Relaxed structures: Ag2ZrCl6

Biaxial strain was applied to Ag2ZrCl6 in the (0001) plane. Positive strain is tensile. Indices refer to the conventional cell of the ordered crystal (R-3). The atoms and the rest of the lattice relaxed, so that the only stress is the imposed one.

Ag2ZrCl6 (R-3), relaxed in r2SCAN+D3(BJ) (our DFT code):
{"group": "R-3", "cell": {"a": 6.587, "c": 17.493}, "sites": [["Ag", "6c", 0, 0, 0.2102], ["Cl", "18f", 0.0089, 0.6262, 0.7487], ["Zr", "3a", 0, 0, 0]]}

Ag2ZrCl6 (R-3), relaxed in rVV10 (our DFT code):
{"group": "R-3", "cell": {"a": 6.619, "c": 17.618}, "sites": [["Ag", "6c", 0, 0, 0.2139], ["Cl", "18f", 0.0043, 0.62, 0.7485], ["Zr", "3a", 0, 0, 0]]}

Ag2ZrCl6 (R-3), relaxed in r2SCAN+rVV10 (our DFT code):
{"group": "R-3", "cell": {"a": 6.569, "c": 17.442}, "sites": [["Ag", "6c", 0, 0, 0.21], ["Cl", "18f", 0.0073, 0.3826, 0.7488], ["Zr", "3a", 0, 0, 0]]}

Ag2ZrCl6 (R-3), relaxed in HSE06+D3(BJ) (our DFT code):
{"group": "R-3", "cell": {"a": 6.575, "c": 17.245}, "sites": [["Ag", "6c", 0, 0, 0.2254], ["Cl", "18f", 0.0074, 0.6196, 0.7492], ["Zr", "3a", 0, 0, 0]]}

Ag2ZrCl6 (R-3), relaxed in LDA (CP2K):
{"group": "R-3", "cell": {"a": 6.391, "c": 17.105}, "sites": [["Ag", "6c", 0, 0, 0.204], ["Cl", "18f", 0, 0.6239, 0.7486], ["Zr", "3a", 0, 0, 0]]}

Ag2ZrCl6 (R-3), -2% biaxial strain in the (0001) plane, relaxed in r2SCAN+D3(BJ) (our DFT code):
{"group": "R-3", "cell": {"a": 6.453, "c": 17.869}, "sites": [["Ag", "6c", 0, 0, 0.2019], ["Cl", "18f", 0.0032, 0.6242, 0.7474], ["Zr", "3a", 0, 0, 0]]}

Ag2ZrCl6 (R-3), -2% biaxial strain in the (0001) plane, relaxed in rVV10 (our DFT code):
{"group": "R-3", "cell": {"a": 6.486, "c": 18.024}, "sites": [["Ag", "6c", 0, 0, 0.2047], ["Cl", "18f", 0.0013, 0.3818, 0.2528], ["Zr", "3a", 0, 0, 0]]}

Ag2ZrCl6 (R-3), -2% biaxial strain in the (0001) plane, relaxed in r2SCAN+rVV10 (our DFT code):
{"group": "R-3", "cell": {"a": 6.437, "c": 17.83}, "sites": [["Ag", "6c", 0, 0, 0.2013], ["Cl", "18f", 0.0018, 0.3787, 0.7476], ["Zr", "3a", 0, 0, 0]]}

Ag2ZrCl6 (R-3), -2% biaxial strain in the (0001) plane, relaxed in HSE06+D3(BJ) (our DFT code):
{"group": "R-3", "cell": {"a": 6.446, "c": 17.58}, "sites": [["Ag", "6c", 0, 0, 0.2138], ["Cl", "18f", 0.0016, 0.3855, 0.7481], ["Zr", "3a", 0, 0, 0]]}

Ag2ZrCl6 (R-3), -2% biaxial strain in the (0001) plane, relaxed in LDA (CP2K):
{"group": "R-3", "cell": {"a": 6.263, "c": 17.474}, "sites": [["Ag", "6c", 0, 0, 0.1971], ["Cl", "18f", 0.0056, 0.3777, 0.2527], ["Zr", "3a", 0, 0, 0]]}

Ag2ZrCl6 (R-3), -1% biaxial strain in the (0001) plane, relaxed in r2SCAN+D3(BJ) (our DFT code):
{"group": "R-3", "cell": {"a": 6.519, "c": 17.669}, "sites": [["Ag", "6c", 0, 0, 0.2064], ["Cl", "18f", 0.0059, 0.6247, 0.7481], ["Zr", "3a", 0, 0, 0]]}

Ag2ZrCl6 (R-3), -1% biaxial strain in the (0001) plane, relaxed in rVV10 (our DFT code):
{"group": "R-3", "cell": {"a": 6.553, "c": 17.81}, "sites": [["Ag", "6c", 0, 0, 0.2094], ["Cl", "18f", 0.0013, 0.3827, 0.7479], ["Zr", "3a", 0, 0, 0]]}

Ag2ZrCl6 (R-3), -1% biaxial strain in the (0001) plane, relaxed in r2SCAN+rVV10 (our DFT code):
{"group": "R-3", "cell": {"a": 6.503, "c": 17.625}, "sites": [["Ag", "6c", 0, 0, 0.2061], ["Cl", "18f", 0.0043, 0.381, 0.7483], ["Zr", "3a", 0, 0, 0]]}

Ag2ZrCl6 (R-3), -1% biaxial strain in the (0001) plane, relaxed in HSE06+D3(BJ) (our DFT code):
{"group": "R-3", "cell": {"a": 6.511, "c": 17.396}, "sites": [["Ag", "6c", 0, 0, 0.22], ["Cl", "18f", 0.0044, 0.6173, 0.7488], ["Zr", "3a", 0, 0, 0]]}

Ag2ZrCl6 (R-3), -1% biaxial strain in the (0001) plane, relaxed in LDA (CP2K):
{"group": "R-3", "cell": {"a": 6.327, "c": 17.276}, "sites": [["Ag", "6c", 0, 0, 0.2008], ["Cl", "18f", 0.003, 0.3775, 0.252], ["Zr", "3a", 0, 0, 0]]}

Ag2ZrCl6 (R-3), +1% biaxial strain in the (0001) plane, relaxed in r2SCAN+D3(BJ) (our DFT code):
{"group": "R-3", "cell": {"a": 6.651, "c": 17.351}, "sites": [["Ag", "6c", 0, 0, 0.2129], ["Cl", "18f", 0.0123, 0.6289, 0.7491], ["Zr", "3a", 0, 0, 0]]}

Ag2ZrCl6 (R-3), +1% biaxial strain in the (0001) plane, relaxed in rVV10 (our DFT code):
{"group": "R-3", "cell": {"a": 6.685, "c": 17.455}, "sites": [["Ag", "6c", 0, 0, 0.2176], ["Cl", "18f", 0.0076, 0.385, 0.7491], ["Zr", "3a", 0, 0, 0]]}

Ag2ZrCl6 (R-3), +1% biaxial strain in the (0001) plane, relaxed in r2SCAN+rVV10 (our DFT code):
{"group": "R-3", "cell": {"a": 6.634, "c": 17.294}, "sites": [["Ag", "6c", 0, 0, 0.2128], ["Cl", "18f", 0.0105, 0.6271, 0.7493], ["Zr", "3a", 0, 0, 0]]}

Ag2ZrCl6 (R-3), +1% biaxial strain in the (0001) plane, relaxed in HSE06+D3(BJ) (our DFT code):
{"group": "R-3", "cell": {"a": 6.643, "c": 17.106}, "sites": [["Ag", "6c", 0, 0, 0.2307], ["Cl", "18f", 0.0109, 0.6229, 0.7496], ["Zr", "3a", 0, 0, 0]]}

Ag2ZrCl6 (R-3), +1% biaxial strain in the (0001) plane, relaxed in LDA (CP2K):
{"group": "R-3", "cell": {"a": 6.455, "c": 16.949}, "sites": [["Ag", "6c", 0, 0, 0.207], ["Cl", "18f", 0.0033, 0.6259, 0.7491], ["Zr", "3a", 0, 0, 0]]}

Ag2ZrCl6 (R-3), +2% biaxial strain in the (0001) plane, relaxed in r2SCAN+D3(BJ) (our DFT code):
{"group": "R-3", "cell": {"a": 6.717, "c": 17.225}, "sites": [["Ag", "6c", 0, 0, 0.2154], ["Cl", "18f", 0.0159, 0.3838, 0.7495], ["Zr", "3a", 0, 0, 0]]}

Ag2ZrCl6 (R-3), +2% biaxial strain in the (0001) plane, relaxed in rVV10 (our DFT code):
{"group": "R-3", "cell": {"a": 6.751, "c": 17.3}, "sites": [["Ag", "6c", 0, 0, 0.2215], ["Cl", "18f", 0.0111, 0.3856, 0.7496], ["Zr", "3a", 0, 0, 0]]}

Ag2ZrCl6 (R-3), +2% biaxial strain in the (0001) plane, relaxed in r2SCAN+rVV10 (our DFT code):
{"group": "R-3", "cell": {"a": 6.7, "c": 17.163}, "sites": [["Ag", "6c", 0, 0, 0.2151], ["Cl", "18f", 0.0141, 0.3839, 0.7497], ["Zr", "3a", 0, 0, 0]]}

Ag2ZrCl6 (R-3), +2% biaxial strain in the (0001) plane, relaxed in HSE06+D3(BJ) (our DFT code):
{"group": "R-3", "cell": {"a": 6.709, "c": 16.993}, "sites": [["Ag", "6c", 0, 0, 0.2347], ["Cl", "18f", 0.0146, 0.6267, 0.7499], ["Zr", "3a", 0, 0, 0]]}

Ag2ZrCl6 (R-3), +2% biaxial strain in the (0001) plane, relaxed in LDA (CP2K):
{"group": "R-3", "cell": {"a": 6.519, "c": 16.817}, "sites": [["Ag", "6c", 0, 0, 0.209], ["Cl", "18f", 0.007, 0.3779, 0.7496], ["Zr", "3a", 0, 0, 0]]}

Ag2ZrCl6 (R-3), +2% biaxial strain in the (0001) plane, other dimensions held, relaxed in r2SCAN+D3(BJ) (our DFT code):
{"group": "R-3", "cell": {"a": 6.717, "c": 17.495}, "sites": [["Ag", "6c", 0, 0, 0.2114], ["Cl", "18f", 0.0178, 0.3828, 0.7489], ["Zr", "3a", 0, 0, 0]]}

Ag2ZrCl6 (R-3), +2% biaxial strain in the (0001) plane, other dimensions held, relaxed in rVV10 (our DFT code):
{"group": "R-3", "cell": {"a": 6.751, "c": 17.622}, "sites": [["Ag", "6c", 0, 0, 0.2156], ["Cl", "18f", 0.013, 0.3844, 0.7487], ["Zr", "3a", 0, 0, 0]]}

Ag2ZrCl6 (R-3), +2% biaxial strain in the (0001) plane, other dimensions held, relaxed in r2SCAN+rVV10 (our DFT code):
{"group": "R-3", "cell": {"a": 6.7, "c": 17.445}, "sites": [["Ag", "6c", 0, 0, 0.2111], ["Cl", "18f", 0.0161, 0.3829, 0.749], ["Zr", "3a", 0, 0, 0]]}

Ag2ZrCl6 (R-3), +2% biaxial strain in the (0001) plane, other dimensions held, relaxed in HSE06+D3(BJ) (our DFT code):
{"group": "R-3", "cell": {"a": 6.709, "c": 17.233}, "sites": [["Ag", "6c", 0, 0, 0.2318], ["Cl", "18f", 0.0159, 0.6279, 0.7494], ["Zr", "3a", 0, 0, 0]]}

Ag2ZrCl6 (R-3), +2% biaxial strain in the (0001) plane, other dimensions held, relaxed in LDA (CP2K):
{"group": "R-3", "cell": {"a": 6.519, "c": 17.105}, "sites": [["Ag", "6c", 0, 0, 0.206], ["Cl", "18f", 0.0093, 0.3771, 0.749], ["Zr", "3a", 0, 0, 0]]}
